Relaxed surfaces of LaSnTiAlO6 (R3)

Miller indices refer to the conventional cell with roughly a = 5.4 Å, c = 13.4 Å. A slab's termination, or an adsorbate's site, needn't be the most stable one. Unless it was free, the lattice is the bulk crystal's, which may come from another functional.

A (01-15) slab (5 Al, 5 La, 30 O, 5 Sn and 5 Ti atoms), relaxed in r2SCAN with the first 16 atoms held:
50
Lattice="5.4607 0 0 2.7304 9.0755 0 0 0 27.3917" pbc="T T F"
Ti 2.73 2.453 11.805
Sn 5.461 8.091 12.143
O 1.491 3.941 12.539
O 2.842 8.333 12.509
O 4.154 3.663 12.697
Al 5.461 4.978 13.048
La 5.461 1.625 13.534
O 6.745 6.326 13.655
O 2.546 1.799 13.761
O 4.065 6.158 13.75
Ti 2.73 7.421 14.149
Sn 2.73 3.984 14.487
O 5.572 4.226 14.853
O 6.952 8.909 14.883
O 4.154 8.631 15.042
Al 2.73 0.871 15.393
O 5.561 7.592 7.92
O 2.06 2.728 8.018
Al 2.707 4.213 8.696
La 2.842 0.518 8.808
O 4.023 5.362 8.836
O 5.276 0.79 8.995
O 6.865 5.318 9.133
Sn 5.711 2.795 9.334
Ti 5.423 6.488 9.282
O 2.901 3.484 10.328
O 4.192 7.989 10.262
O 6.841 7.809 10.409
Al 8.187 9.069 10.648
O 1.223 1.451 11.195
La 2.738 5.845 11.185
O 4.064 1.199 11.441
O 5.266 5.921 11.468
La 5.48 6.628 15.755
O 4.014 2.156 16.062
O 1.352 2.037 16.165
O 2.649 6.76 16.186
Ti 5.401 3.24 16.521
Sn 2.783 8.963 16.802
O 5.492 9.04 17.171
O 4.621 5.002 17.302
Al 2.861 5.984 17.824
O 2.085 4.43 18.26
La 2.89 2.211 18.372
O 5.289 2.781 18.367
O 6.695 6.799 18.424
O 3.913 7.12 18.716
Ti 5.434 8.099 18.771
Sn 5.677 4.811 19.226
O 2.829 0.453 19.804

A (01-15) slab (5 Al, 5 La, 30 O, 5 Sn and 5 Ti atoms), relaxed in r2SCAN with the first 17 atoms held:
50
Lattice="5.4607 0 0 2.7304 9.0755 0 0 0 27.2031" pbc="T T F"
Ti 5.461 8.282 11.616
Sn 5.461 4.845 11.954
O 2.842 5.087 12.32
O 1.491 0.695 12.35
O 4.154 0.417 12.509
Al 5.461 1.732 12.86
La 2.73 7.454 13.345
O 1.284 3.079 13.466
O 4.065 2.912 13.562
O 5.276 7.629 13.573
Ti 2.73 4.175 13.96
Sn 2.73 0.738 14.299
O 5.572 0.98 14.664
O 6.952 5.663 14.694
O 4.154 5.385 14.853
Al 5.461 6.7 15.204
La 5.461 3.347 15.69
O 4.873 8.515 7.894
Al 2.726 0.998 8.53
O 4.075 2.143 8.497
O 2.505 6.495 8.707
O 1.385 2.12 8.765
La 5.612 6.453 8.849
Sn 2.984 8.502 9.156
Ti 5.4 3.012 9.393
O 4.243 4.663 9.862
O 1.371 4.444 10.098
O 2.897 0.366 10.167
Al 2.737 5.697 10.42
O 3.983 7.243 10.727
O 6.719 6.954 11.02
O 5.273 2.499 11.145
La 2.681 2.485 11.301
O 3.917 7.777 15.746
O 6.608 8.159 15.681
O 2.59 3.535 15.783
Ti 0.047 0.104 16.384
Sn 2.805 5.61 16.75
O 1.553 1.181 16.894
O 4.346 1.696 16.93
O 5.528 5.915 16.914
Al 2.706 2.489 17.61
O 1.287 3.648 18.053
O 3.947 3.967 18.064
La 5.449 8.265 18.136
O 7.929 8.602 18.187
Ti 5.471 4.927 18.475
O 3.003 1.362 19.069
Sn 5.067 1.495 19.155
O 5.457 6.351 19.508

A (2-1-13) slab (10 Al, 10 La, 60 O, 10 Sn and 10 Ti atoms), relaxed in r2SCAN with the first 36 atoms held:
100
Lattice="5.4936 0 0 -0.0655 18.121 0 0 0 27.4067" pbc="T T F"
Ti 5.409 0.025 11.985
Ti 2.629 9.086 11.985
O 2.873 3.107 12.546
O 4.289 7.953 12.488
O 0.094 12.167 12.546
O 1.509 17.014 12.488
O 1.428 7.77 12.584
O 4.142 16.83 12.584
Sn 5.159 3.391 12.716
Sn 2.379 12.452 12.716
Al 5.444 6.597 13.109
Al 2.664 15.658 13.109
O 4.105 5.312 13.448
O 1.325 14.372 13.448
O 0.04 0.926 13.63
O 1.317 5.28 13.587
O 2.754 9.987 13.63
O 4.031 14.34 13.587
La 2.619 0.861 13.753
La 5.333 9.922 13.753
Ti 2.629 4.149 14.319
Ti 5.344 13.21 14.319
O 4.289 3.017 14.822
O 1.509 12.077 14.822
O 1.428 2.833 14.918
O 0.094 7.231 14.88
O 4.142 11.894 14.918
O 2.808 16.291 14.88
Sn 2.379 7.515 15.05
Sn 5.093 16.576 15.05
Al 5.444 1.661 15.443
Al 2.664 10.721 15.443
O 4.105 0.375 15.782
O 1.325 9.436 15.782
O 1.317 0.343 15.921
O 4.031 9.403 15.921
O 2.747 8.841 7.71
O 5.389 17.665 7.66
O 2.898 12.742 8.037
Sn 5.034 12.911 8.019
Sn 2.964 3.768 8.112
O 1.32 6.286 8.613
Al 2.679 7.395 8.597
Al 5.407 16.252 8.605
O 5.095 3.716 8.75
O 4.129 15.086 8.84
O 3.922 6.153 8.88
La 2.459 10.611 8.941
O 1.314 15.19 8.927
La 5.365 1.266 8.959
O 2.98 1.843 9.004
O 5.439 10.9 9.026
Ti -0.006 5.39 9.383
Ti 2.621 13.964 9.44
O 2.301 3.998 10.13
Sn 5.213 8.7 10.249
O 4.296 12.948 10.224
O 2.742 8.072 10.281
O 0.058 17.044 10.271
O 1.415 12.786 10.358
Sn 2.417 17.044 10.361
Al 2.654 2.299 10.768
Al 5.41 11.602 10.765
O 1.265 1.243 11.141
O -0.009 5.748 11.232
O 4.039 10.27 11.157
O 4.062 1.178 11.317
O 1.171 10.136 11.287
O 2.727 15.058 11.262
La 2.705 5.866 11.426
La 5.337 14.761 11.362
La 5.344 5.116 16.009
O -0.019 14.084 15.956
La 2.574 14.132 16.002
O 2.751 4.818 16.086
Ti 5.334 8.168 16.756
Ti 2.524 17.309 16.783
O 1.415 7.021 17.091
O 5.405 2.428 17.18
O 4.115 6.87 17.192
Sn 5.177 11.195 17.163
O 2.837 11.423 17.182
O 4.163 16.092 17.2
Sn 2.619 2.948 17.258
O 1.227 16.093 17.413
Al 5.398 14.718 17.647
Al 2.67 5.942 18.089
La 5.254 0.162 18.247
O 1.264 13.625 18.248
O 2.939 0.096 18.281
O 1.326 4.535 18.281
O 5.408 9.232 18.256
O 4.061 13.647 18.288
O 3.929 4.481 18.409
Ti 2.645 12.526 18.708
Ti 5.392 3.433 18.765
La 2.485 9.009 18.784
O 2.64 7.041 19.463
O 5.389 1.984 19.748
O 2.579 11.192 19.846

A (01-12) slab (3 Al, 3 La, 18 O, 3 Sn and 3 Ti atoms), relaxed in r2SCAN with the first 10 atoms held:
30
Lattice="5.4607 0 0 0 5.4936 0 0 0 25.4338" pbc="T T F"
Al 2.73 0.016 11.74
O 4.015 1.493 11.713
Ti 0 2.695 11.693
O 4.222 4.354 11.722
O 1.335 1.383 11.871
O 1.424 4.171 11.983
Sn 0 5.224 13.465
La 2.73 2.684 13.61
O 2.842 0.106 13.693
O 5.276 2.939 13.741
O 1.284 4.173 7.818
O 1.388 1.464 7.904
O 4.088 4.121 7.919
O 4.151 1.403 8.046
Al 0.012 2.751 8.014
Ti 2.659 5.407 7.983
Sn 2.76 2.599 9.341
O 2.605 0.038 9.817
O 0.074 2.876 9.818
La 5.408 5.444 9.776
O 1.645 1.782 15.537
O 1.172 4.395 15.494
Al 5.447 2.718 15.636
Ti 2.743 5.475 15.59
O 3.936 4.009 15.795
O 4.296 1.254 15.858
La 5.453 5.277 17.378
O 2.299 0.246 17.544
Sn 2.44 2.43 17.519
O 0.338 2.872 17.498

A (02-21) slab (10 Al, 10 La, 60 O, 10 Sn and 10 Ti atoms), relaxed in r2SCAN with the first 34 atoms held:
100
Lattice="9.5341 0 0 3.1277 10.464 0 0 0 27.2855" pbc="T T F"
O 4.021 0.162 11.583
O 5.585 5.394 11.583
Ti 3.03 1.944 11.945
Ti 4.594 7.176 11.945
Sn 5.945 1.073 12.478
O 7.113 3.457 12.525
O 2.41 3.639 12.473
Sn 7.509 6.305 12.478
O 8.677 8.689 12.525
O 3.974 8.871 12.473
O 1.582 0.984 12.663
O 3.145 6.216 12.663
Al 9.476 0.017 13.124
Al 11.04 5.249 13.124
O 9.603 4.122 13.597
O 11.167 9.354 13.597
O 4.127 1.809 13.697
La 4.581 4.33 13.686
O 5.691 7.041 13.697
La 6.145 9.562 13.686
O 8.788 1.587 13.912
O 10.352 6.819 13.912
Ti 7.797 3.369 14.274
Ti 9.361 8.601 14.274
Sn 1.178 2.498 14.807
O 7.177 5.064 14.802
Sn 2.742 7.73 14.807
O 8.741 10.296 14.802
O 2.346 4.882 14.854
O 3.91 10.114 14.854
O 6.349 2.409 14.992
O 7.912 7.641 14.992
Al 4.709 1.442 15.453
Al 6.273 6.674 15.453
O 2.684 2.292 7.641
O 4.184 7.191 7.639
Sn 8.844 9.008 7.812
O 8.109 6.109 7.945
O 6.521 0.59 8.034
Al 1.319 2.466 8.635
Al 2.894 7.646 8.641
La 4.496 1.934 8.812
La 5.842 6.323 8.785
O 9.5 1.377 8.973
O 11.023 6.614 8.974
O 7.317 9.61 8.984
O 5.491 4.084 9.089
O 11.789 9.242 9.111
O 10.18 4.035 9.152
Ti 9.116 5.835 9.304
Ti 7.638 0.604 9.44
Sn 2.478 4.971 10.025
Sn 4.138 10.194 10.003
O 8.772 7.58 10.092
O 7.175 2.233 10.21
O 2.202 2.075 10.256
O 3.742 7.285 10.277
O 7.857 4.874 10.39
O 9.548 10.047 10.487
Al 6.249 3.829 10.713
Al 7.769 9.108 10.673
La 9.257 2.961 11.219
La 10.823 8.142 11.225
O 8.967 0.348 11.37
O 4.825 2.712 11.38
O 10.48 5.579 11.409
O 6.397 7.958 11.359
La 7.886 0.508 15.812
La 9.394 5.696 15.783
O 3.235 0.455 16.043
O 8.874 3.193 16.077
O 4.919 5.585 16.076
O 5.482 8.236 16.246
O 4.063 2.987 16.281
O 10.259 8.454 16.265
Ti 4.864 9.979 16.564
Ti 2.779 4.611 16.876
Sn 5.826 3.909 17.065
Sn 8.064 8.844 17.114
O 5.661 1.098 17.181
O 7.254 6.538 17.177
O 0.215 0.442 17.27
O 1.895 6.196 17.256
O 1.59 3.283 17.64
Al 9.311 3.1 17.804
Al 10.899 7.975 17.944
O 3.957 4.626 18.298
La 4.841 6.869 18.346
La 3.424 1.652 18.402
O 8.929 4.682 18.423
O 5.41 10.039 18.411
O 8.146 2.056 18.622
O 3.01 8.269 18.563
O 10.531 9.847 18.557
O 9.346 7.48 18.676
Ti 6.62 1.032 18.762
Ti 8.055 6.184 18.826
Sn 3.219 10.252 19.279
O 5.207 1.371 19.784
O 6.577 6.414 19.777
